Relaxed structures: Ce(001) on TiN(001) (rock salt structure)

The metal film is strained to fit the substrate, and the learned potential PET-MAD placed it. DFT then relaxed the substrate's upper half and the film's two nearest planes, with the rest of the film rigid.

The strained film alone (32 Ce atoms), relaxed in r2SCAN+rVV10:
32
Lattice="8.9629 0 0 0 8.9629 0 0 0 27.3539" pbc="T T F"
Ce 7.43 7.519 14.333
Ce 4.186 1.664 14.39
Ce 4.407 5.2 14.53
Ce 4.79 7.984 14.495
Ce 1.89 7.848 14.64
Ce 1.73 4.19 14.744
Ce 0.448 1.392 14.935
Ce 7.122 3.627 15.003
Ce 7.395 5.986 16.474
Ce 2.996 1.494 16.733
Ce 7.009 1.293 16.859
Ce 4.86 3.625 17.037
Ce 2.555 5.863 17.121
Ce 4.948 8.143 17.123
Ce 0.397 8.16 17.081
Ce 0.482 3.646 17.268
Ce 0.402 1.383 19.497
Ce 4.884 1.383 19.497
Ce 2.643 3.623 19.497
Ce 7.125 3.623 19.497
Ce 0.402 5.864 19.497
Ce 4.884 5.864 19.497
Ce 2.643 8.105 19.497
Ce 7.125 8.105 19.497
Ce 2.643 1.383 21.808
Ce 7.124 1.383 21.808
Ce 0.402 3.623 21.808
Ce 4.884 3.623 21.808
Ce 2.643 5.864 21.808
Ce 7.124 5.864 21.808
Ce 0.402 8.105 21.808
Ce 4.884 8.105 21.808

The substrate's slab alone (36 N and 36 Ti atoms), relaxed in r2SCAN+rVV10:
72
Lattice="8.9629 0 0 0 8.9629 0 0 0 27.3539" pbc="T T F"
N 0 0 5.5
N 2.987 0 5.5
N 5.975 0 5.5
N 0 2.987 5.5
N 2.987 2.987 5.5
N 5.975 2.987 5.5
N 0 5.975 5.5
N 2.987 5.975 5.5
N 5.975 5.975 5.5
Ti 1.494 1.493 5.66
Ti 4.481 1.493 5.66
Ti 7.469 1.493 5.66
Ti 1.494 4.481 5.66
Ti 4.481 4.481 5.66
Ti 7.469 4.481 5.66
Ti 1.494 7.469 5.66
Ti 4.481 7.469 5.66
Ti 7.469 7.469 5.66
Ti 0 0 7.657
Ti 2.988 0 7.657
Ti 5.975 0 7.657
N 1.494 1.494 7.657
N 4.481 1.494 7.657
N 7.469 1.494 7.657
Ti 0 2.988 7.657
Ti 2.988 2.988 7.657
Ti 5.975 2.988 7.657
N 1.494 4.481 7.657
N 4.481 4.481 7.657
N 7.469 4.481 7.657
Ti 0 5.975 7.657
Ti 2.988 5.975 7.657
Ti 5.975 5.975 7.657
N 1.494 7.469 7.657
N 4.481 7.469 7.657
N 7.469 7.469 7.657
Ti 1.494 1.494 9.741
Ti 4.482 1.494 9.741
Ti 7.47 1.494 9.741
Ti 1.494 4.481 9.741
Ti 4.482 4.481 9.741
Ti 7.47 4.481 9.741
Ti 1.494 7.469 9.741
Ti 4.482 7.469 9.741
Ti 7.47 7.469 9.741
N 0.001 0 9.784
N 2.988 0 9.784
N 5.976 0 9.784
N 0.001 2.988 9.784
N 2.988 2.988 9.784
N 5.976 2.988 9.784
N 0.001 5.975 9.784
N 2.988 5.975 9.784
N 5.976 5.975 9.784
Ti 0.001 0 11.765
Ti 2.988 0 11.765
Ti 5.976 0 11.765
Ti 0.001 2.988 11.765
Ti 2.988 2.988 11.765
Ti 5.976 2.988 11.765
Ti 0.001 5.975 11.765
Ti 2.988 5.975 11.765
Ti 5.976 5.975 11.765
N 1.494 1.494 11.921
N 4.482 1.494 11.921
N 7.47 1.494 11.921
N 1.494 4.481 11.921
N 4.482 4.481 11.921
N 7.47 4.481 11.921
N 1.494 7.469 11.921
N 4.482 7.469 11.921
N 7.47 7.469 11.921

The strained film alone (32 Ce atoms), relaxed in r2SCAN+rVV10:
32
Lattice="8.9629 0 0 0 8.9629 0 0 0 27.3539" pbc="T T F"
Ce 0.681 1.639 13.897
Ce 4.856 1.956 13.893
Ce 2.652 3.612 13.91
Ce 6.825 3.918 13.909
Ce 5.159 6.124 13.904
Ce 0.373 6.431 13.898
Ce 7.134 8.085 13.894
Ce 2.336 8.402 13.9
Ce 7.164 1.617 16.275
Ce 0.352 3.941 16.294
Ce 2.675 6.102 16.27
Ce 4.825 8.415 16.287
Ce 2.701 1.608 16.418
Ce 4.809 3.963 16.428
Ce 7.167 6.083 16.428
Ce 0.321 8.446 16.413
Ce 0.391 1.659 18.808
Ce 4.872 1.659 18.808
Ce 2.632 3.9 18.808
Ce 7.113 3.9 18.808
Ce 0.391 6.14 18.808
Ce 4.872 6.14 18.808
Ce 2.632 8.381 18.808
Ce 7.113 8.381 18.808
Ce 2.632 1.659 21.119
Ce 7.113 1.659 21.119
Ce 0.391 3.9 21.119
Ce 4.872 3.9 21.119
Ce 2.632 6.14 21.119
Ce 7.113 6.14 21.119
Ce 0.391 8.381 21.119
Ce 4.872 8.381 21.119
